Relaxed structures from a DFT study of Ag on Ni's site at the 1/2⟨110⟩ edge dislocation in Ni (Fm-3m)

They can include metastable forms and reference structures, such as a clean host or a free molecule. Learned potentials proposed many of the starting structures, and made any amorphous part.

The defect in the dipole's cell (AgNi743, net moment 477.3 μB), relaxed in RPBE with the first 502 atoms held:
744
Lattice="39.1815 0 0 0.065 24.6281 2.177 0 0 8.7077" pbc="T T T"
Ni 13.014 1.258 0.639
Ni 28.683 6.847 0.636
Ni 23.668 6.92 0.636
Ni 26.174 6.865 0.636
Ni 31.193 6.863 0.636
Ni 33.701 6.915 0.635
Ni 21.172 7.009 0.636
Ni 36.202 7.001 0.634
Ni 18.698 7.128 0.649
Ni 38.684 7.111 0.64
Ni 26.06 0.731 0.725
Ni 28.665 0.705 0.728
Ni 31.269 0.728 0.726
Ni 23.46 0.802 0.715
Ni 33.866 0.796 0.716
Ni 20.858 0.911 0.698
Ni 36.464 0.9 0.699
Ni 18.248 1.038 0.679
Ni 39.068 1.021 0.682
Ni 15.633 1.165 0.658
Ni 1.95 7.242 0.672
Ni 16.267 7.271 0.694
Ni 4.35 7.377 0.751
Ni 13.881 7.39 0.792
Ni 6.726 7.414 0.866
Ni 9.112 7.386 0.933
Ni 11.504 7.396 0.901
Ni 17.029 3.124 1.344
Ni 3.725 3.226 1.322
Ni 14.4 3.247 1.309
Ni 6.372 3.305 1.284
Ni 9.052 3.316 1.261
Ni 11.738 3.307 1.273
Ni 25.069 15.135 1.347
Ni 24.807 2.797 1.403
Ni 27.382 2.752 1.409
Ni 29.956 2.751 1.409
Ni 32.53 2.794 1.404
Ni 22.227 2.881 1.39
Ni 35.106 2.874 1.392
Ni 19.637 2.994 1.37
Ni 37.691 2.981 1.375
Ni 1.107 3.103 1.352
Ni 24.971 8.947 1.364
Ni 27.45 8.913 1.356
Ni 29.931 8.911 1.356
Ni 32.411 8.943 1.363
Ni 22.498 9.021 1.375
Ni 34.887 9.013 1.372
Ni 20.04 9.131 1.393
Ni 37.35 9.117 1.386
Ni 0.614 9.246 1.412
Ni 17.6 9.268 1.424
Ni 32.336 15.127 1.351
Ni 22.64 15.215 1.405
Ni 34.765 15.207 1.408
Ni 20.211 15.354 1.45
Ni 15.171 9.404 1.471
Ni 12.743 9.474 1.529
Ni 17.768 15.489 1.479
Ni 7.706 5.32 1.839
Ni 10.4 5.315 1.826
Ni 4.979 5.29 1.928
Ni 13.115 5.297 1.888
Ni 28.704 17.22 1.934
Ni 18.449 5.08 2.047
Ni 2.304 5.186 2.016
Ni 15.824 5.208 1.991
Ni 26.314 17.205 1.98
Ni 31.092 17.194 1.988
Ni 26.131 4.813 2.101
Ni 28.675 4.793 2.104
Ni 31.219 4.811 2.102
Ni 23.583 4.872 2.093
Ni 33.765 4.868 2.095
Ni 21.026 4.964 2.076
Ni 36.318 4.956 2.081
Ni 38.884 5.065 2.058
Ni 23.775 11.042 2.103
Ni 26.235 10.99 2.083
Ni 28.695 10.974 2.074
Ni 31.156 10.986 2.083
Ni 33.618 11.035 2.101
Ni 21.322 11.14 2.126
Ni 36.073 11.129 2.122
Ni 23.938 17.223 2.092
Ni 33.468 17.216 2.102
Ni 18.88 11.273 2.152
Ni 16.441 11.41 2.183
Ni 21.547 17.353 2.184
Ni 19.109 17.493 2.223
Ni 27.405 23.308 2.239
Ni 30.05 23.306 2.238
Ni 24.772 23.355 2.228
Ni 32.679 23.351 2.227
Ni 35.293 23.446 2.207
Ni 22.154 23.455 2.208
Ni 19.539 23.582 2.188
Ni 16.931 23.709 2.169
Ni 16.941 1.103 2.846
Ni 14.324 1.217 2.825
Ni 29.938 6.85 2.813
Ni 24.92 6.888 2.813
Ni 27.428 6.852 2.813
Ni 32.447 6.885 2.813
Ni 22.418 6.961 2.812
Ni 34.953 6.954 2.812
Ni 19.931 7.065 2.817
Ni 37.446 7.053 2.812
Ni 0.732 7.174 2.829
Ni 17.476 7.196 2.843
Ni 27.479 13.049 2.788
Ni 29.92 13.046 2.789
Ni 25.035 13.074 2.814
Ni 32.365 13.067 2.815
Ni 34.812 13.142 2.85
Ni 22.589 13.151 2.85
Ni 27.362 0.712 2.904
Ni 29.968 0.711 2.905
Ni 24.76 0.761 2.898
Ni 32.568 0.757 2.899
Ni 35.164 0.845 2.885
Ni 22.16 0.853 2.884
Ni 19.554 0.973 2.865
Ni 37.765 0.959 2.868
Ni 3.156 7.313 2.882
Ni 15.07 7.342 2.914
Ni 20.15 13.279 2.883
Ni 17.709 13.417 2.911
Ni 5.539 7.412 2.986
Ni 12.693 7.405 3.028
Ni 20.642 19.477 3.014
Ni 18.051 19.599 2.978
Ni 7.917 7.398 3.088
Ni 10.31 7.385 3.107
Ni 34.149 19.347 3.078
Ni 23.295 19.355 3.089
Ni 26.022 19.294 3.191
Ni 28.723 19.287 3.222
Ni 31.426 19.287 3.182
Ni 7.709 3.316 3.446
Ni 10.396 3.313 3.439
Ni 38.988 3.041 3.541
Ni 18.335 3.058 3.535
Ni 2.413 3.166 3.515
Ni 15.718 3.189 3.505
Ni 5.044 3.275 3.48
Ni 13.074 3.287 3.467
Ni 26.21 8.926 3.536
Ni 28.69 8.908 3.532
Ni 31.171 8.923 3.536
Ni 23.733 8.979 3.546
Ni 33.65 8.973 3.544
Ni 26.282 15.124 3.499
Ni 28.702 15.123 3.478
Ni 31.123 15.117 3.502
Ni 28.669 2.746 3.586
Ni 23.518 2.835 3.574
Ni 26.095 2.769 3.584
Ni 31.243 2.767 3.585
Ni 33.817 2.83 3.576
Ni 20.934 2.935 3.558
Ni 36.397 2.925 3.561
Ni 21.267 9.072 3.56
Ni 36.121 9.061 3.555
Ni 18.818 9.197 3.583
Ni 38.576 9.179 3.574
Ni 16.385 9.34 3.623
Ni 23.854 15.164 3.553
Ni 33.551 15.156 3.557
Ni 21.427 15.282 3.606
Ni 35.98 15.273 3.609
Ni 18.992 15.424 3.644
Ni 13.957 9.45 3.677
Ni 16.54 15.546 3.665
Ni 32.739 21.32 3.747
Ni 22.068 21.431 3.714
Ni 35.373 21.423 3.711
Ni 19.453 21.563 3.685
Ni 16.857 21.684 3.663
Ni 24.708 21.325 3.751
Ni 27.382 21.292 3.781
Ni 30.07 21.288 3.779
Ni 9.055 5.318 4.001
Ni 11.751 5.312 4.023
Ni 6.346 5.315 4.052
Ni 14.48 5.262 4.12
Ni 27.507 17.217 4.121
Ni 29.9 17.211 4.126
Ni 19.742 5.019 4.241
Ni 37.598 5.008 4.248
Ni 0.997 5.125 4.218
Ni 17.145 5.144 4.201
Ni 3.63 5.245 4.156
Ni 25.125 17.199 4.21
Ni 32.28 17.189 4.22
Ni 24.858 4.838 4.275
Ni 27.404 4.798 4.28
Ni 29.947 4.797 4.28
Ni 32.491 4.835 4.277
Ni 22.306 4.915 4.263
Ni 35.04 4.909 4.266
Ni 25.005 11.011 4.269
Ni 27.465 10.979 4.253
Ni 29.926 10.977 4.254
Ni 32.387 11.005 4.269
Ni 22.548 11.086 4.291
Ni 34.847 11.077 4.288
Ni 20.1 11.204 4.315
Ni 37.297 11.19 4.31
Ni 17.661 11.343 4.344
Ni 22.747 17.28 4.322
Ni 34.66 17.274 4.329
Ni 15.63 23.765 4.337
Ni 15.22 11.467 4.377
Ni 20.335 17.426 4.386
Ni 17.874 17.554 4.407
Ni 26.086 23.325 4.412
Ni 28.728 23.302 4.417
Ni 31.367 23.322 4.411
Ni 23.463 23.399 4.395
Ni 33.986 23.393 4.394
Ni 20.846 23.517 4.375
Ni 36.598 23.506 4.375
Ni 18.234 23.647 4.355
Ni 18.248 1.038 5.032
Ni 39.068 1.021 5.036
Ni 15.633 1.165 5.012
Ni 13.014 1.258 4.993
Ni 28.683 6.847 4.99
Ni 23.668 6.92 4.989
Ni 26.174 6.865 4.99
Ni 31.193 6.863 4.99
Ni 33.701 6.915 4.989
Ni 21.172 7.009 4.99
Ni 36.202 7.001 4.988
Ni 18.698 7.128 5.003
Ni 38.684 7.111 4.994
Ni 1.95 7.242 5.026
Ni 16.267 7.271 5.048
Ni 28.699 13.046 4.962
Ni 23.811 13.104 5.009
Ni 26.257 13.056 4.975
Ni 31.142 13.051 4.976
Ni 33.589 13.097 5.01
Ni 21.369 13.211 5.044
Ni 36.033 13.2 5.043
Ni 26.06 0.731 5.079
Ni 28.665 0.706 5.082
Ni 31.269 0.728 5.08
Ni 23.46 0.802 5.069
Ni 33.866 0.796 5.069
Ni 20.858 0.911 5.052
Ni 36.464 0.9 5.053
Ni 4.35 7.376 5.105
Ni 13.881 7.39 5.146
Ni 18.93 13.349 5.075
Ni 16.486 13.479 5.1
Ni 16.768 19.653 5.144
Ni 6.726 7.414 5.22
Ni 21.957 19.413 5.221
Ni 35.48 19.403 5.214
Ni 19.341 19.54 5.171
Ni 9.112 7.386 5.287
Ni 11.504 7.395 5.255
Ni 24.656 19.314 5.321
Ni 32.793 19.306 5.309
Ni 27.377 19.29 5.393
Ni 30.069 19.285 5.389
Ni 6.372 3.305 5.638
Ni 9.051 3.316 5.615
Ni 11.738 3.307 5.626
Ni 22.227 2.881 5.744
Ni 35.106 2.874 5.746
Ni 19.637 2.994 5.724
Ni 37.691 2.981 5.728
Ni 1.107 3.103 5.706
Ni 17.029 3.124 5.698
Ni 3.725 3.226 5.675
Ni 14.4 3.247 5.663
Ni 24.971 8.947 5.717
Ni 27.45 8.913 5.71
Ni 29.931 8.911 5.71
Ni 32.411 8.943 5.716
Ni 22.498 9.021 5.729
Ni 34.887 9.013 5.726
Ni 20.04 9.131 5.746
Ni 37.35 9.117 5.739
Ni 25.069 15.135 5.701
Ni 27.492 15.124 5.66
Ni 29.911 15.119 5.662
Ni 32.336 15.127 5.705
Ni 24.807 2.797 5.757
Ni 27.382 2.752 5.762
Ni 29.956 2.751 5.763
Ni 32.53 2.794 5.758
Ni 0.614 9.246 5.765
Ni 17.6 9.268 5.778
Ni 15.171 9.404 5.825
Ni 22.64 15.215 5.758
Ni 34.765 15.207 5.761
Ni 20.211 15.354 5.804
Ni 17.768 15.489 5.833
Ni 18.153 21.625 5.85
Ni 12.743 9.474 5.883
Ni 26.041 21.301 5.946
Ni 31.409 21.295 5.943
Ni 23.384 21.371 5.908
Ni 34.06 21.365 5.905
Ni 20.758 21.497 5.875
Ni 28.726 21.289 5.962
Ni 7.706 5.32 6.193
Ni 10.4 5.315 6.18
Ni 13.115 5.297 6.241
Ni 15.824 5.208 6.345
Ni 4.98 5.29 6.282
Ni 26.314 17.205 6.333
Ni 28.704 17.22 6.288
Ni 31.092 17.194 6.342
Ni 23.583 4.872 6.447
Ni 33.765 4.868 6.449
Ni 21.026 4.964 6.43
Ni 36.318 4.956 6.435
Ni 18.449 5.08 6.401
Ni 38.884 5.065 6.412
Ni 2.304 5.186 6.37
Ni 26.235 10.99 6.437
Ni 28.695 10.974 6.428
Ni 31.156 10.986 6.437
Ni 23.938 17.223 6.446
Ni 26.131 4.813 6.455
Ni 28.675 4.793 6.458
Ni 31.219 4.811 6.456
Ni 23.775 11.042 6.457
Ni 33.618 11.035 6.455
Ni 21.322 11.14 6.479
Ni 36.073 11.129 6.476
Ni 18.88 11.273 6.506
Ni 16.441 11.41 6.537
Ni 33.468 17.216 6.456
Ni 21.547 17.353 6.537
Ni 19.539 23.582 6.542
Ni 16.931 23.709 6.523
Ni 19.109 17.493 6.577
Ni 27.405 23.308 6.593
Ni 30.05 23.306 6.592
Ni 24.772 23.355 6.582
Ni 32.679 23.351 6.581
Ni 35.293 23.446 6.561
Ni 22.154 23.455 6.562
Ni 27.479 13.049 7.142
Ni 29.92 13.046 7.142
Ni 35.164 0.845 7.239
Ni 22.16 0.853 7.238
Ni 19.554 0.973 7.219
Ni 37.765 0.959 7.222
Ni 16.941 1.103 7.2
Ni 14.324 1.217 7.179
Ni 29.938 6.85 7.167
Ni 24.92 6.888 7.167
Ni 27.428 6.852 7.167
Ni 32.447 6.885 7.167
Ni 22.418 6.961 7.166
Ni 34.953 6.954 7.166
Ni 19.931 7.065 7.171
Ni 37.446 7.053 7.167
Ni 0.732 7.174 7.183
Ni 17.476 7.196 7.197
Ni 3.156 7.313 7.236
Ni 25.035 13.074 7.168
Ni 32.365 13.067 7.169
Ni 34.812 13.142 7.204
Ni 22.589 13.151 7.204
Ni 20.15 13.279 7.237
Ni 27.362 0.712 7.258
Ni 29.968 0.711 7.259
Ni 24.76 0.761 7.252
Ni 32.568 0.757 7.253
Ni 15.07 7.342 7.268
Ni 5.539 7.412 7.34
Ni 17.709 13.417 7.265
Ni 18.051 19.599 7.332
Ni 7.917 7.398 7.442
Ni 12.694 7.405 7.382
Ni 34.149 19.347 7.432
Ni 23.294 19.354 7.442
Ni 20.642 19.477 7.368
Ni 10.31 7.385 7.461
Ni 26.022 19.294 7.545
Ni 31.426 19.287 7.536
Ni 28.723 19.288 7.576
Ni 5.044 3.275 7.834
Ni 7.709 3.316 7.8
Ni 10.396 3.314 7.793
Ni 13.074 3.287 7.821
Ni 28.702 15.123 7.833
Ni 28.669 2.746 7.94
Ni 23.518 2.835 7.928
Ni 26.095 2.769 7.938
Ni 31.243 2.767 7.939
Ni 33.817 2.83 7.93
Ni 20.934 2.935 7.912
Ni 36.397 2.925 7.915
Ni 38.988 3.041 7.895
Ni 18.335 3.058 7.889
Ni 2.413 3.167 7.869
Ni 15.718 3.19 7.859
Ni 26.21 8.926 7.89
Ni 28.69 8.908 7.886
Ni 31.171 8.923 7.89
Ni 23.733 8.979 7.9
Ni 33.65 8.973 7.898
Ni 21.267 9.072 7.914
Ni 36.121 9.061 7.909
Ni 18.818 9.197 7.937
Ni 38.576 9.179 7.928
Ni 26.282 15.124 7.853
Ni 31.123 15.117 7.856
Ni 23.854 15.164 7.907
Ni 33.551 15.156 7.911
Ni 16.385 9.34 7.977
Ni 13.957 9.45 8.031
Ni 21.427 15.282 7.961
Ni 35.98 15.273 7.963
Ni 18.992 15.424 7.998
Ni 16.54 15.546 8.019
Ni 19.453 21.563 8.038
Ni 16.857 21.684 8.016
Ni 24.707 21.325 8.105
Ni 27.382 21.292 8.135
Ni 30.069 21.288 8.133
Ni 32.739 21.32 8.101
Ni 22.068 21.431 8.067
Ni 35.373 21.423 8.065
Ni 6.346 5.315 8.406
Ni 9.054 5.318 8.355
Ni 11.751 5.312 8.377
Ni 3.63 5.245 8.51
Ni 14.48 5.262 8.474
Ni 27.507 17.217 8.475
Ni 29.901 17.211 8.48
Ni 24.858 4.838 8.629
Ni 27.404 4.798 8.634
Ni 29.947 4.797 8.635
Ni 32.491 4.835 8.631
Ni 22.306 4.915 8.617
Ni 35.04 4.909 8.62
Ni 19.742 5.019 8.595
Ni 37.598 5.008 8.602
Ni 0.997 5.125 8.572
Ni 17.145 5.144 8.556
Ni 25.005 11.011 8.623
Ni 27.465 10.979 8.608
Ni 29.926 10.976 8.608
Ni 32.387 11.005 8.623
Ni 22.548 11.086 8.645
Ni 34.847 11.077 8.642
Ni 25.125 17.2 8.564
Ni 32.28 17.189 8.575
Ni 20.1 11.204 8.669
Ni 37.297 11.19 8.664
Ni 17.661 11.343 8.698
Ni 15.22 11.467 8.731
Ni 22.747 17.28 8.676
Ni 34.66 17.274 8.683
Ni 20.335 17.426 8.74
Ni 23.463 23.399 8.749
Ni 33.986 23.393 8.749
Ni 20.846 23.517 8.729
Ni 36.598 23.506 8.729
Ni 18.234 23.647 8.709
Ni 15.63 23.765 8.691
Ni 17.874 17.554 8.761
Ni 26.086 23.325 8.766
Ni 28.728 23.303 8.771
Ni 31.367 23.322 8.765
Ni 28.699 13.046 9.315
Ni 26.258 13.056 9.329
Ni 31.142 13.051 9.331
Ni 23.811 13.104 9.363
Ni 33.589 13.097 9.364
Ni 21.369 13.211 9.398
Ni 36.033 13.2 9.397
Ni 18.93 13.349 9.429
Ni 16.486 13.479 9.454
Ni 19.341 19.54 9.525
Ni 16.768 19.653 9.498
Ni 21.957 19.413 9.576
Ni 35.48 19.403 9.569
Ni 24.656 19.314 9.675
Ni 27.377 19.289 9.747
Ni 30.069 19.285 9.744
Ni 32.793 19.306 9.663
Ni 27.492 15.124 10.014
Ni 29.911 15.119 10.016
Ni 20.758 21.497 10.229
Ni 18.153 21.625 10.204
Ni 26.041 21.301 10.3
Ni 28.726 21.289 10.316
Ni 31.409 21.295 10.297
Ni 23.384 21.371 10.262
Ni 34.06 21.365 10.259
Ni 5.107 1.248 0.642
Ni 7.735 1.3 0.629
Ni 10.381 1.302 0.629
Ni 2.493 1.147 0.663
Ni 3.045 9.379 1.455
Ni 5.475 9.468 1.512
Ni 37.192 15.341 1.451
Ni 0.449 15.469 1.478
Ni 2.903 15.573 1.493
Ni 5.36 15.591 1.49
Ni 7.907 15.626 1.499
Ni 15.312 15.594 1.495
Ni 10.371 15.686 1.511
Ni 12.843 15.66 1.504
Ni 7.902 9.482 1.56
Ni 10.322 9.477 1.566
Ni 38.517 11.254 2.146
Ni 6.52 23.88 2.139
Ni 9.128 23.908 2.138
Ni 11.731 23.881 2.141
Ni 1.776 11.387 2.176
Ni 4.218 11.49 2.211
Ni 6.668 11.539 2.246
Ni 13.998 11.509 2.218
Ni 35.858 17.345 2.189
Ni 38.293 17.478 2.226
Ni 1.573 17.591 2.234
Ni 16.636 17.608 2.233
Ni 4.023 17.679 2.233
Ag 6.609 17.744 2.235
Ni 11.656 17.744 2.233
Ni 14.144 17.693 2.233
Ni 9.198 17.76 2.234
Ni 37.901 23.569 2.189
Ni 1.323 23.692 2.17
Ni 3.919 23.805 2.152
Ni 14.331 23.814 2.152
Ni 11.553 11.549 2.251
Ni 9.113 11.55 2.264
Ni 3.799 1.202 2.829
Ni 6.418 1.281 2.81
Ni 9.057 1.305 2.805
Ni 11.702 1.288 2.81
Ni 1.187 1.086 2.851
Ni 37.251 13.265 2.881
Ni 0.51 13.398 2.909
Ni 2.959 13.513 2.933
Ni 15.261 13.53 2.934
Ni 10.413 19.818 2.944
Ni 12.949 19.776 2.948
Ni 5.417 13.575 2.958
Ni 7.885 13.607 2.974
Ni 10.344 13.626 2.972
Ni 12.804 13.599 2.956
Ni 36.787 19.465 3.01
Ni 0.184 19.585 2.979
Ni 2.735 19.693 2.959
Ni 15.493 19.702 2.958
Ni 5.256 19.827 2.964
Ni 7.896 19.873 2.959
Ni 1.831 9.314 3.608
Ni 38.412 15.408 3.644
Ni 11.706 21.847 3.639
Ni 14.277 21.782 3.647
Ni 6.549 21.85 3.634
Ni 9.141 21.881 3.639
Ni 4.26 9.435 3.66
Ni 6.689 9.482 3.717
Ni 9.112 9.479 3.746
Ni 11.531 9.48 3.73
Ni 1.681 15.529 3.665
Ni 4.155 15.624 3.677
Ni 6.634 15.616 3.731
Ni 14.076 15.633 3.677
Ni 9.114 15.698 3.691
Ni 11.6 15.682 3.686
Ni 37.979 21.55 3.685
Ni 1.385 21.671 3.665
Ni 3.956 21.786 3.651
Ni 0.556 11.322 4.337
Ni 2.618 23.754 4.34
Ni 5.219 23.848 4.321
Ni 7.823 23.9 4.314
Ni 10.433 23.903 4.318
Ni 13.033 23.855 4.324
Ni 2.997 11.448 4.37
Ni 5.443 11.524 4.407
Ni 7.891 11.55 4.437
Ni 12.775 11.535 4.413
Ni 10.332 11.556 4.438
Ni 37.072 17.414 4.389
Ni 0.346 17.538 4.41
Ni 2.829 17.642 4.414
Ni 12.894 17.723 4.411
Ni 15.39 17.654 4.41
Ni 10.394 17.758 4.414
Ni 39.202 23.633 4.357
Ni 5.313 17.712 4.469
Ni 7.906 17.753 4.47
Ni 2.494 1.144 5.016
Ni 5.108 1.247 4.995
Ni 7.734 1.298 4.982
Ni 10.38 1.3 4.982
Ni 38.471 13.332 5.072
Ni 1.733 13.459 5.097
Ni 4.189 13.558 5.121
Ni 11.574 13.616 5.141
Ni 14.033 13.57 5.122
Ni 1.465 19.639 5.146
Ni 4.013 19.737 5.13
Ni 14.218 19.743 5.13
Ni 6.578 19.789 5.105
Ni 9.139 19.822 5.12
Ni 11.677 19.8 5.123
Ni 6.651 13.595 5.154
Ni 9.113 13.628 5.151
Ni 38.083 19.526 5.169
Ni 3.046 9.38 5.809
Ni 37.193 15.341 5.805
Ni 0.453 15.471 5.832
Ni 2.912 15.578 5.847
Ni 15.31 15.595 5.848
Ni 2.677 21.724 5.834
Ni 15.566 21.736 5.831
Ni 5.26 21.808 5.808
Ni 12.991 21.818 5.82
Ni 7.839 21.856 5.803
Ni 10.419 21.861 5.816
Ni 5.475 9.47 5.866
Ni 7.901 9.483 5.914
Ni 10.321 9.479 5.92
Ni 5.39 15.647 5.875
Ni 7.878 15.685 5.882
Ni 10.362 15.691 5.865
Ni 12.839 15.662 5.859
Ni 36.678 21.486 5.874
Ni 0.094 21.611 5.852
Ni 38.517 11.254 6.499
Ni 1.775 11.386 6.529
Ni 35.859 17.345 6.543
Ni 37.9 23.569 6.543
Ni 1.321 23.693 6.526
Ni 3.922 23.799 6.505
Ni 14.332 23.815 6.507
Ni 6.52 23.876 6.49
Ni 9.125 23.902 6.491
Ni 11.732 23.883 6.497
Ni 4.219 11.495 6.564
Ni 6.668 11.544 6.602
Ni 11.554 11.548 6.604
Ni 13.999 11.508 6.572
Ni 9.112 11.556 6.617
Ni 38.297 17.478 6.579
Ni 1.587 17.591 6.588
Ni 16.635 17.608 6.587
Ni 4.075 17.68 6.587
Ni 6.609 17.737 6.586
Ni 11.643 17.744 6.587
Ni 14.141 17.693 6.587
Ni 9.145 17.759 6.588
Ni 1.189 1.084 7.203
Ni 3.8 1.201 7.182
Ni 6.418 1.28 7.164
Ni 9.057 1.305 7.158
Ni 11.7 1.286 7.163
Ni 37.251 13.265 7.234
Ni 0.509 13.397 7.261
Ni 2.956 13.511 7.283
Ni 15.262 13.53 7.288
Ni 5.418 13.587 7.314
Ni 7.884 13.62 7.33
Ni 10.347 13.623 7.323
Ni 12.806 13.598 7.309
Ni 0.188 19.584 7.332
Ni 2.746 19.688 7.314
Ni 15.492 19.702 7.313
Ni 5.3 19.769 7.283
Ni 7.855 19.812 7.278
Ni 10.402 19.812 7.299
Ni 12.945 19.775 7.302
Ni 36.788 19.465 7.364
Ni 1.831 9.313 7.962
Ni 4.259 9.434 8.012
Ni 38.411 15.407 7.997
Ni 1.677 15.526 8.017
Ni 4.142 15.613 8.03
Ni 14.077 15.633 8.03
Ni 9.128 15.687 8.044
Ni 11.604 15.68 8.039
Ni 37.98 21.549 8.039
Ni 1.39 21.668 8.018
Ni 3.974 21.767 7.997
Ni 11.702 21.843 7.993
Ni 14.276 21.781 8.001
Ni 6.55 21.851 7.974
Ni 9.125 21.861 7.986
Ni 6.689 9.482 8.07
Ni 9.112 9.478 8.099
Ni 11.532 9.478 8.083
Ni 6.634 15.677 8.053
Ni 0.555 11.32 8.69
Ni 2.995 11.444 8.722
Ni 37.072 17.414 8.743
Ni 5.315 17.712 8.705
Ni 7.904 17.753 8.705
Ni 39.204 23.631 8.711
Ni 2.624 23.748 8.691
Ni 5.22 23.846 8.674
Ni 7.823 23.898 8.666
Ni 10.428 23.897 8.669
Ni 13.031 23.853 8.677
Ni 5.442 11.521 8.759
Ni 7.891 11.547 8.788
Ni 12.776 11.534 8.766
Ni 10.334 11.55 8.79
Ni 0.347 17.537 8.761
Ni 2.829 17.637 8.761
Ni 12.893 17.722 8.762
Ni 15.39 17.654 8.764
Ni 10.394 17.753 8.76
Ni 38.47 13.331 9.426
Ni 6.577 19.851 9.425
Ni 1.729 13.456 9.45
Ni 4.179 13.54 9.47
Ni 6.651 13.593 9.494
Ni 9.122 13.609 9.501
Ni 11.578 13.613 9.494
Ni 14.035 13.57 9.476
Ni 38.084 19.526 9.522
Ni 1.47 19.637 9.497
Ni 4.031 19.727 9.481
Ni 14.217 19.742 9.483
Ni 9.122 19.812 9.471
Ni 11.672 19.797 9.475
Ni 36.679 21.486 10.228
Ni 0.096 21.61 10.204
Ni 2.683 21.721 10.183
Ni 15.566 21.736 10.185
Ni 5.258 21.82 10.167
Ni 12.988 21.817 10.172
Ni 7.841 21.869 10.161
Ni 10.414 21.858 10.165
